Relaxed structures: P63/mmc Ru(10-11) on Cm B4C(010)

6 cells of Ru(10-11) on 2 of B4C(010), with [11-2-3] along [001]; the film is strained by +2.2% and −4.0% in the plane and +0.8% along its normal. The learned potential PET-MAD placed the film on the substrate, for up to three pairs of terminations. DFT then relaxed up to 6 Å on each side of the interface, with the rest of the substrate held and the rest of the film rigid, and the same atoms of each slab alone.

The strained slab of P63/mmc Ru(10-11) alone (Ru72), relaxed in r2SCAN+rVV10:
72
Lattice="5.0413 0 0 1.6612 15.3328 0 0 0 24" pbc="T T F"
Ru 0.957 2.354 6.786
Ru 5.434 4.91 6.786
Ru 4.871 7.465 6.786
Ru 4.308 10.021 6.786
Ru 3.744 12.576 6.786
Ru 3.181 15.132 6.786
Ru 4.096 0.55 7.057
Ru 3.533 3.106 7.057
Ru 2.97 5.661 7.057
Ru 2.407 8.217 7.057
Ru 1.843 10.772 7.057
Ru 6.321 13.328 7.057
Ru 2.34 1.385 8.744
Ru 1.777 3.941 8.744
Ru 1.213 6.496 8.744
Ru 5.691 9.051 8.744
Ru 5.128 11.607 8.744
Ru 4.564 14.162 8.744
Ru 4.898 2.087 9.037
Ru 4.335 4.643 9.037
Ru 3.771 7.198 9.037
Ru 3.208 9.754 9.037
Ru 2.645 12.309 9.037
Ru 2.081 14.864 9.037
Ru 3.747 0.416 10.821
Ru 3.184 2.972 10.821
Ru 2.621 5.527 10.821
Ru 2.057 8.083 10.821
Ru 1.494 10.638 10.821
Ru 5.972 13.194 10.821
Ru 1.254 1.112 11.141
Ru 0.691 3.667 11.141
Ru 5.169 6.223 11.141
Ru 4.606 8.778 11.141
Ru 4.042 11.334 11.141
Ru 3.479 13.889 11.141
Ru 4.57 1.982 12.862
Ru 4.007 4.538 12.862
Ru 3.444 7.093 12.862
Ru 2.88 9.649 12.862
Ru 2.317 12.204 12.862
Ru 1.754 14.759 12.862
Ru 2.644 0.122 13.181
Ru 2.08 2.678 13.181
Ru 1.517 5.233 13.181
Ru 0.954 7.789 13.181
Ru 5.432 10.344 13.181
Ru 4.868 12.9 13.181
Ru 0.919 0.995 14.955
Ru 5.397 3.55 14.955
Ru 4.834 6.106 14.955
Ru 4.271 8.661 14.955
Ru 3.707 11.216 14.955
Ru 3.144 13.772 14.955
Ru 3.477 1.7 15.243
Ru 2.914 4.256 15.243
Ru 2.351 6.811 15.243
Ru 1.787 9.367 15.243
Ru 6.265 11.922 15.243
Ru 5.702 14.478 15.243
Ru 1.708 2.54 16.953
Ru 1.144 5.095 16.953
Ru 5.622 7.651 16.953
Ru 5.059 10.206 16.953
Ru 4.495 12.762 16.953
Ru 3.932 15.317 16.953
Ru 4.835 0.714 17.214
Ru 4.272 3.269 17.214
Ru 3.708 5.825 17.214
Ru 3.145 8.38 17.214
Ru 2.582 10.936 17.214
Ru 2.018 13.491 17.214

The interface (B144C36Ru72), relaxed in r2SCAN+rVV10:
252
Lattice="5.0413 0 0 1.6612 15.3328 0 0 0 43.2" pbc="T T F"
B 4.409 5.702 7.449
B 5.24 13.369 7.449
B 3.004 4.873 7.456
B 3.835 12.539 7.456
B 4.408 4.168 7.983
B 3.011 6.408 7.992
B 5.239 11.834 7.983
B 3.842 14.075 7.992
B 3.299 1.477 8.51
B 4.13 9.144 8.51
B 4.559 6.823 8.744
B 5.389 14.489 8.744
B 2.896 3.764 8.759
C 2.059 5.303 8.789
B 5.504 5.272 8.769
B 3.727 11.43 8.759
B 6.334 12.939 8.769
C 2.889 12.969 8.789
C 4.308 0.559 8.871
C 2.274 2.388 8.862
C 5.139 8.226 8.871
C 3.104 10.055 8.862
B 4.465 4.009 9.705
B 2.971 6.585 9.702
B 5.295 11.676 9.705
B 3.802 14.252 9.702
B 5.083 1.019 10.119
B 1.533 1.908 10.127
B 5.913 8.686 10.119
B 2.364 9.574 10.127
B 2.96 4.847 10.208
B 4.476 5.761 10.192
B 3.791 12.513 10.208
B 5.307 13.427 10.192
B 1.523 0.198 10.669
B 5.078 2.723 10.676
B 2.353 7.865 10.669
B 5.909 10.389 10.676
B 5.037 0.007 11.565
B 2.542 1.413 11.568
C 4.181 1.499 11.574
B 1.571 2.926 11.562
C 2.255 4.381 11.568
B 1.175 5.317 11.612
C 5.142 6.261 11.562
B 5.868 7.674 11.565
B 3.372 9.08 11.568
C 5.012 9.165 11.574
B 2.401 10.593 11.562
C 3.086 12.048 11.568
B 2.005 12.984 11.612
C 5.973 13.927 11.562
B 1.53 0.189 12.474
B 5.071 2.734 12.466
B 2.361 7.855 12.474
B 5.902 10.4 12.466
B 2.975 4.849 12.925
B 4.472 5.756 12.939
B 3.805 12.516 12.925
B 5.302 13.422 12.939
B 5.08 1.016 13.002
B 1.536 1.923 12.988
B 5.91 8.682 13.002
B 2.366 9.589 12.988
B 4.466 4.022 13.453
B 2.966 6.567 13.461
B 5.296 11.688 13.453
B 3.796 14.233 13.461
C 4.348 0.557 14.361
B 3.259 1.486 14.361
C 2.196 2.435 14.361
B 2.936 3.832 14.361
C 2.08 5.339 14.361
B 5.468 5.252 14.361
B 4.504 6.772 14.361
C 5.179 8.223 14.361
B 4.09 9.153 14.361
C 3.026 10.101 14.361
B 3.766 11.498 14.361
B 6.299 12.918 14.361
C 2.91 13.005 14.361
B 5.335 14.438 14.361
B 4.466 4.022 15.27
B 2.966 6.567 15.261
B 5.296 11.688 15.27
B 3.796 14.233 15.261
B 5.08 1.016 15.721
B 1.536 1.923 15.735
B 5.91 8.682 15.721
B 2.366 9.589 15.735
B 2.975 4.849 15.798
B 4.472 5.756 15.784
B 3.805 12.516 15.798
B 5.302 13.422 15.784
B 1.53 0.189 16.248
B 2.361 7.855 16.248
B 5.071 2.734 16.257
B 5.902 10.4 16.257
B 2.533 1.418 17.157
C 4.185 1.506 17.157
B 1.568 2.938 17.157
C 2.243 4.39 17.157
B 1.154 5.319 17.157
C 5.131 6.268 17.157
B 0.83 7.665 17.157
B 3.363 9.085 17.157
C 5.016 9.172 17.157
B 2.399 10.605 17.157
C 3.073 12.056 17.157
B 1.984 12.986 17.157
C 5.962 13.935 17.157
B 1.661 15.331 17.157
B 1.53 0.189 18.066
B 5.071 2.734 18.057
B 2.361 7.855 18.066
B 5.902 10.4 18.057
B 2.975 4.849 18.516
B 4.472 5.756 18.53
B 3.805 12.516 18.516
B 5.302 13.422 18.53
B 5.08 1.016 18.593
B 1.536 1.923 18.58
B 5.91 8.682 18.593
B 2.366 9.589 18.58
B 4.466 4.022 19.044
B 5.296 11.688 19.044
B 2.966 6.567 19.053
B 3.796 14.233 19.053
C 4.336 0.545 19.938
B 3.251 1.48 19.91
C 2.2 2.442 19.92
C 5.179 8.232 19.934
B 4.082 9.155 19.935
C 2.906 13.007 19.948
B 2.928 3.848 19.963
C 2.076 5.342 19.974
B 5.47 5.26 19.983
B 4.504 6.768 19.979
C 3.02 10.107 19.954
B 3.772 11.505 19.961
B 6.3 12.917 19.973
B 5.327 14.43 19.951
B 4.452 4.041 20.844
B 3.782 14.225 20.818
B 2.974 6.55 20.872
B 5.292 11.702 20.89
B 1.505 1.908 21.241
B 5.04 0.988 21.296
B 5.9 8.668 21.291
B 2.351 9.622 21.324
B 3.792 12.553 21.393
B 5.285 13.439 21.408
B 2.971 4.845 21.454
B 4.476 5.74 21.462
B 5.063 2.737 21.741
B 1.496 0.155 21.777
B 2.358 7.839 21.822
B 5.886 10.422 21.949
B 2.514 1.412 22.559
C 4.119 1.512 22.605
C 5.001 9.074 22.604
B 1.557 2.938 22.671
C 2.167 4.37 22.733
B 0.83 7.573 22.711
B 3.397 9.045 22.666
B 2.534 10.662 22.733
C 3.069 12.143 22.697
C 5.978 13.922 22.74
C 5.155 6.192 22.845
B 6.684 15.303 22.895
B 1.882 12.889 23.288
B 4.958 2.769 23.408
B 1.2 5.274 23.392
B 1.749 0.087 23.491
B 2.352 7.951 23.621
B 6.183 10.855 23.795
B 5.754 8.806 24.02
B 1.726 1.857 24.05
B 2.487 9.591 24.169
B 4.246 1.377 24.298
Ru 3.651 13.29 24.539
Ru 4.628 5.55 24.889
Ru 6.047 12.571 25.155
Ru 0.784 0.305 25.278
Ru 2.17 4.855 25.346
Ru 3.953 8.156 25.252
Ru 5.23 2.965 25.364
Ru 3.419 11.007 25.403
Ru 5.016 15.075 25.537
Ru 1.439 7.374 25.576
Ru 5.939 10.008 25.732
Ru 2.713 2.263 25.753
Ru 3.278 6.479 27.177
Ru 3.881 3.968 27.33
Ru 2.684 9.017 27.35
Ru 1.636 14.15 27.291
Ru 4.497 1.376 27.368
Ru 2.081 11.618 27.414
Ru 0.751 5.788 27.497
Ru 4.1 13.396 27.508
Ru 1.945 0.659 27.601
Ru 5.15 8.329 27.638
Ru 1.335 3.271 27.689
Ru 4.533 10.872 27.706
Ru 1.893 7.462 29.327
Ru 5.274 15.098 29.328
Ru 3.054 2.36 29.385
Ru 2.438 4.928 29.37
Ru 1.308 10.017 29.376
Ru 5.739 12.566 29.378
Ru 0.504 1.662 29.699
Ru 4.93 4.224 29.712
Ru 4.391 6.757 29.669
Ru 3.815 9.326 29.706
Ru 3.214 11.89 29.741
Ru 2.726 14.428 29.676
Ru 2.188 0.782 31.423
Ru 1.625 3.337 31.423
Ru 1.061 5.893 31.423
Ru 5.539 8.448 31.423
Ru 4.976 11.004 31.423
Ru 4.412 13.559 31.423
Ru 4.678 0.086 31.742
Ru 4.114 2.642 31.742
Ru 3.551 5.197 31.742
Ru 2.988 7.752 31.742
Ru 2.424 10.308 31.742
Ru 1.861 12.863 31.742
Ru 0.798 1.769 33.516
Ru 5.276 4.325 33.516
Ru 4.712 6.88 33.516
Ru 4.149 9.436 33.516
Ru 3.586 11.991 33.516
Ru 3.022 14.547 33.516
Ru 3.281 1.063 33.804
Ru 2.717 3.619 33.804
Ru 2.154 6.174 33.804
Ru 1.591 8.73 33.804
Ru 6.069 11.285 33.804
Ru 5.505 13.841 33.804
Ru 5.051 0.224 35.514
Ru 4.487 2.78 35.514
Ru 3.924 5.335 35.514
Ru 3.361 7.891 35.514
Ru 2.797 10.446 35.514
Ru 2.234 13.002 35.514
Ru 1.923 2.05 35.776
Ru 1.36 4.605 35.776
Ru 0.797 7.161 35.776
Ru 5.274 9.716 35.776
Ru 4.711 12.272 35.776
Ru 4.148 14.827 35.776
